Relaxed point defects in Pr2O2Te (I4/mmm)

Each is one defect in a periodic cell, named by the atoms that it adds and removes. Nearby atoms may have rearranged, and its site needn't be the most stable one. Unless it was free, the lattice is the bulk crystal's, which may come from another functional.

Ca in place of one Pr atom (CaO24Pr23Te12, charge -1), loosely relaxed in r2SCAN:
60
Lattice="8.1907 -8.1907 0 10.2384 2.0477 -6.5172 10.2384 2.0477 6.5172" pbc="T T T"
Pr 16.393 -4.109 -4.423
Pr 12.271 0.013 -4.423
O 16.358 -6.143 -3.279
O 10.237 -4.086 -3.253
O 14.331 -4.092 -3.251
O 18.426 -4.076 -3.284
O 10.238 -0.023 -3.285
O 14.334 -0.006 -3.253
O 18.427 -0.011 -3.254
O 12.305 2.047 -3.278
O 12.293 -6.142 -3.247
O 8.184 -2.047 -3.249
O 12.29 -2.049 -3.243
O 16.375 -2.046 -3.245
O 20.479 -2.048 -3.249
O 16.371 2.047 -3.248
Ca 10.235 2.047 -2.211
Pr 10.238 -6.141 -2.089
Pr 14.368 -6.145 -2.081
Pr 18.426 -2.083 -2.081
Pr 22.518 -2.053 -2.073
Pr 6.144 -2.044 -2.072
Pr 10.237 -2.012 -2.082
Pr 14.333 -2.048 -2.067
Pr 14.296 2.046 -2.081
Pr 18.425 2.043 -2.09
Te 8.187 -4.106 -0.012
Te 12.269 -4.107 -0.002
Te 16.372 -4.092 -0.001
Te 20.476 -4.092 0.002
Te 24.581 -4.1 -0.014
Te 4.084 0.001 -0.015
Te 8.191 0.002 -0.001
Te 12.295 -0.006 0
Te 16.391 0.013 0
Te 20.476 0.013 -0.018
Pr 10.237 2.048 2.038
Pr 10.22 -6.16 2.092
Pr 14.327 -6.146 2.078
Pr 6.141 -2.051 2.087
Pr 10.233 -2.056 2.081
Pr 14.333 -2.048 2.08
Pr 18.431 -2.038 2.08
Pr 22.524 -2.045 2.089
Pr 14.339 2.051 2.079
Pr 18.447 2.065 2.091
O 16.385 -6.146 3.24
O 18.429 -4.099 3.245
O 10.236 0.004 3.246
O 12.28 2.049 3.24
O 12.286 -6.141 3.259
O 14.331 -4.098 3.268
O 12.281 -2.05 3.26
O 16.382 -2.047 3.26
O 14.332 0.002 3.267
O 16.379 2.042 3.258
Pr 16.383 -4.1 4.429
Pr 12.28 0.004 4.429
Te 18.432 -6.14 6.49
Te 14.326 -2.052 6.505

Ca in place of one Pr atom (CaO24Pr23Te12, charge +1), loosely relaxed in r2SCAN:
60
Lattice="8.1907 -8.1907 0 10.2384 2.0477 -6.5172 10.2384 2.0477 6.5172" pbc="T T T"
Pr 16.213 -3.927 -4.683
Pr 12.295 -0.006 -4.432
O 14.338 -4.091 -3.306
O 12.295 -2.063 -3.252
O 16.386 -2.046 -3.304
O 10.263 -0.042 -3.252
O 14.354 -0.007 -3.263
O 6.298 0.156 -3.26
O 12.315 -6.12 -3.217
O 16.858 -5.688 -3.215
O 17.956 -4.599 -3.216
O 20.318 -2.197 -3.247
O 18.412 -0.018 -3.221
O 12.325 2.027 -3.249
Pr 10.229 -6.15 -2.084
Pr 10.252 -2.059 -2.067
Pr 22.47 -2.087 -2.095
Pr 6.185 -1.992 -2.096
Pr 14.332 -2.041 -2.074
Pr 14.346 2.035 -2.072
Pr 18.438 2.065 -2.085
Pr 14.334 -6.042 -2.028
Pr 18.327 -2.031 -2.02
Ca 10.482 1.799 -1.915
Te 8.147 -4.111 0.026
Te 12.223 -4.138 0.016
Te 20.441 -4.131 -0.027
Te 24.591 -4.069 0.018
Te 16.32 -4.032 0.033
Te 12.343 -0.051 0.031
Te 4.133 0.017 -0.017
Te 8.238 0.038 -0.017
Te 20.467 -0.025 -0.018
Te 16.417 0.068 0.009
Pr 10.252 -6.267 2.056
Pr 14.333 -6.128 2.071
Pr 10.199 -2.092 2.099
Pr 6.145 -2.003 2.065
Pr 14.329 -2.04 2.102
Pr 18.419 -2.045 2.074
Pr 22.485 -2.046 2.069
Pr 10.244 2.049 2.052
Pr 18.561 2.034 2.056
Pr 14.382 2.092 2.099
O 12.264 -6.158 3.229
O 16.385 -6.137 3.23
O 18.428 -4.097 3.241
O 10.232 -0.008 3.229
O 18.447 0.019 3.235
O 12.303 2.058 3.222
O 14.304 -4.096 3.282
O 12.238 -2.084 3.259
O 20.466 -2.052 3.258
O 16.384 -2.02 3.275
O 6.15 0.017 3.263
O 14.373 0.051 3.268
Pr 16.381 -4.095 4.394
Pr 12.278 0.011 4.401
Te 14.267 -1.985 6.464
Te 10.257 2.041 6.495
